Relaxed structures from a DFT study of a free-standing (001) film of 6 cation layers cut from polar orthorhombic (Pca21) HfO2; polar axis c, with 1 × (O replaced by N on the positive face and H⁺ added on the negative face) per 26 Å² cell

They can include metastable forms, forms that only their symmetry keeps from distorting, and reference structures, such as a clean host or a free molecule. Many lattices were held, and may come from another functional. Learned potentials proposed many of the starting structures, and made any amorphous part.

A film (1 H, 12 Hf, 1 N and 23 O atoms), relaxed in r2SCAN+rVV10:
37
Lattice="5.0147 0 0 0 5.2247 0 0 0 29.3" pbc="T T F"
O 0.376 3.612 6.986
O 4.447 1.024 7.403
Hf 0.984 5.197 7.971
Hf 4.074 2.791 8.22
O 2.586 4.049 8.901
O 2.244 1.467 8.976
N 0.114 4.353 9.567
O 4.657 1.888 9.962
Hf 3.526 0.219 10.278
Hf 1.392 2.862 10.37
O 2.717 3.977 11.545
O 2.229 1.348 11.6
O 4.563 0.617 12.276
O 0.409 3.27 12.283
Hf 3.683 2.412 12.854
Hf 1.301 5.059 12.881
O 2.282 1.249 14.124
O 2.721 3.856 14.089
O 4.624 1.949 14.733
O 0.392 4.567 14.77
Hf 3.648 0.169 15.36
Hf 1.359 2.786 15.364
O 2.288 1.373 16.649
O 2.713 3.983 16.613
O 4.61 0.666 17.236
O 0.382 3.277 17.246
Hf 3.715 2.414 17.921
Hf 1.309 5.056 17.864
O 2.686 3.872 19.063
O 2.26 1.236 19.156
O 4.642 1.931 19.84
O 0.294 4.529 19.793
Hf 3.512 0.102 20.399
Hf 1.456 2.838 20.357
O 2.567 4.047 21.56
O 2.405 1.483 21.701
H 2.825 2.098 22.314

A film (1 H, 12 Hf, 1 N and 23 O atoms), relaxed in r2SCAN+rVV10:
37
Lattice="5.0147 0 0 0 5.2247 0 0 0 29.2" pbc="T T F"
O 0.395 3.617 6.981
O 4.464 1.027 7.409
Hf 1.006 5.202 7.966
Hf 4.094 2.798 8.219
O 2.608 4.056 8.896
O 2.26 1.475 8.97
N 0.137 4.361 9.563
O 4.672 1.9 9.964
Hf 3.547 0.226 10.272
Hf 1.412 2.867 10.367
O 2.74 3.983 11.539
O 2.249 1.352 11.593
O 4.584 0.622 12.27
O 0.433 3.275 12.282
Hf 3.705 2.418 12.846
Hf 1.323 5.066 12.875
O 2.306 1.256 14.112
O 2.745 3.863 14.082
O 4.646 1.954 14.725
O 0.417 4.577 14.765
Hf 3.67 0.176 15.352
Hf 1.38 2.792 15.354
O 2.311 1.376 16.63
O 2.739 3.985 16.607
O 4.63 0.672 17.239
O 0.405 3.281 17.23
Hf 3.728 2.428 17.903
Hf 1.329 5.056 17.858
O 2.289 1.26 19.124
O 2.711 3.874 19.06
O 0.322 4.525 19.772
O 4.651 1.943 19.863
Hf 3.538 0.125 20.352
Hf 1.485 2.85 20.39
O 2.552 4.113 21.548
O 2.342 1.436 21.701
H 1.945 0.724 22.219

A film (1 H, 12 Hf, 1 N and 23 O atoms), relaxed in r2SCAN+rVV10:
37
Lattice="5.0147 0 0 0 5.2247 0 0 0 29.5" pbc="T T F"
O 2.54 1.478 7.001
O 0.119 4.196 7.334
Hf 3.793 2.739 7.941
Hf 1.415 0.239 8.168
O 0.248 1.825 9.069
N 2.74 4.08 9.052
O 2.796 1.537 9.479
O 0.495 4.651 10.083
Hf 1.498 2.863 10.426
Hf 3.703 0.11 10.555
O 2.267 1.345 11.825
O 2.771 3.942 11.755
O 0.362 3.259 12.331
O 4.626 0.695 12.401
Hf 1.326 5.027 12.995
Hf 3.672 2.416 13.063
O 2.262 1.21 14.321
O 2.68 3.838 14.274
O 4.605 1.923 14.927
O 0.333 4.521 14.87
Hf 3.63 0.146 15.543
Hf 1.334 2.768 15.544
O 2.265 1.362 16.843
O 2.681 3.971 16.796
O 4.596 0.65 17.414
O 0.349 3.275 17.413
Hf 3.696 2.396 18.1
Hf 1.292 5.043 18.053
O 2.67 3.853 19.247
O 2.247 1.218 19.346
O 4.632 1.911 20.017
O 0.28 4.509 19.979
Hf 1.443 2.819 20.544
Hf 3.499 0.084 20.585
O 2.554 4.03 21.747
O 2.397 1.467 21.889
H 2.818 2.086 22.499

A film (1 H, 12 Hf, 1 N and 23 O atoms), relaxed in r2SCAN+rVV10:
37
Lattice="5.0147 0 0 0 5.2247 0 0 0 29.5" pbc="T T F"
O 2.536 1.47 6.994
O 0.118 4.186 7.331
Hf 3.792 2.73 7.935
Hf 1.414 0.231 8.163
N 2.74 4.071 9.046
O 0.243 1.815 9.067
O 2.792 1.527 9.471
O 0.496 4.642 10.079
Hf 1.499 2.856 10.422
Hf 3.704 0.104 10.549
O 2.774 3.934 11.748
O 2.27 1.338 11.819
O 0.367 3.251 12.328
O 4.628 0.687 12.396
Hf 1.329 5.021 12.989
Hf 3.675 2.409 13.057
O 2.265 1.205 14.315
O 2.684 3.833 14.268
O 4.608 1.919 14.922
O 0.338 4.516 14.866
Hf 3.635 0.141 15.537
Hf 1.338 2.763 15.538
O 2.271 1.357 16.837
O 2.686 3.966 16.79
O 4.601 0.645 17.408
O 0.355 3.271 17.408
Hf 1.297 5.039 18.047
Hf 3.701 2.392 18.094
O 2.677 3.85 19.24
O 2.253 1.214 19.34
O 4.638 1.908 20.011
O 0.287 4.506 19.973
Hf 1.45 2.816 20.538
Hf 3.505 0.08 20.578
O 2.562 4.026 21.74
O 2.398 1.461 21.881
H 2.814 2.066 22.506

A film (1 H, 12 Hf, 1 N and 23 O atoms), relaxed in r2SCAN+rVV10:
37
Lattice="5.0147 0 0 0 5.2247 0 0 0 29.4" pbc="T T F"
O 2.542 1.501 6.988
O 0.121 4.219 7.322
Hf 3.796 2.761 7.928
Hf 1.418 0.261 8.155
N 2.742 4.101 9.039
O 0.252 1.848 9.055
O 2.8 1.558 9.466
O 0.498 4.673 10.074
Hf 1.501 2.884 10.414
Hf 3.705 0.131 10.544
O 2.773 3.963 11.743
O 2.268 1.366 11.81
O 0.364 3.279 12.321
O 4.626 0.716 12.39
Hf 1.326 5.048 12.982
Hf 3.672 2.437 13.05
O 2.262 1.231 14.304
O 2.681 3.86 14.263
O 4.602 1.944 14.916
O 0.334 4.546 14.86
Hf 3.628 0.168 15.532
Hf 1.331 2.789 15.529
O 2.263 1.381 16.82
O 2.682 3.989 16.787
O 4.59 0.673 17.415
O 0.347 3.295 17.395
Hf 1.286 5.059 18.045
Hf 3.682 2.427 18.079
O 2.669 3.872 19.242
O 2.249 1.26 19.31
O 4.613 1.94 20.04
O 0.281 4.523 19.956
Hf 3.497 0.123 20.535
Hf 1.444 2.849 20.574
O 2.513 4.11 21.731
O 2.302 1.434 21.884
H 1.909 0.73 22.412

A film (1 H, 12 Hf, 1 N and 23 O atoms), relaxed in r2SCAN+rVV10:
37
Lattice="5.0147 0 0 0 5.2247 0 0 0 29.5" pbc="T T F"
O 2.44 1.398 7.013
O 5.014 4.122 7.389
Hf 3.692 2.655 7.978
Hf 1.251 0.244 8.206
O 2.671 4.069 9.054
N 0.014 1.68 9.203
O 2.573 1.49 9.466
O 0.448 4.517 10.104
Hf 3.735 0.208 10.518
Hf 1.34 2.753 10.497
O 2.794 3.921 11.698
O 2.297 1.319 11.836
O 4.663 0.714 12.339
O 0.401 3.228 12.416
Hf 1.357 5.012 12.977
Hf 3.659 2.426 13.054
O 2.268 1.217 14.309
O 2.694 3.851 14.261
O 4.602 1.93 14.922
O 0.344 4.54 14.867
Hf 3.638 0.156 15.541
Hf 1.33 2.778 15.529
O 2.262 1.372 16.832
O 2.68 3.978 16.783
O 4.592 0.659 17.411
O 0.347 3.284 17.398
Hf 1.291 5.052 18.041
Hf 3.692 2.408 18.089
O 2.667 3.864 19.235
O 2.244 1.229 19.334
O 4.628 1.923 20.009
O 0.277 4.52 19.965
Hf 1.44 2.83 20.532
Hf 3.496 0.096 20.572
O 2.551 4.042 21.734
O 2.395 1.478 21.877
H 2.816 2.097 22.487
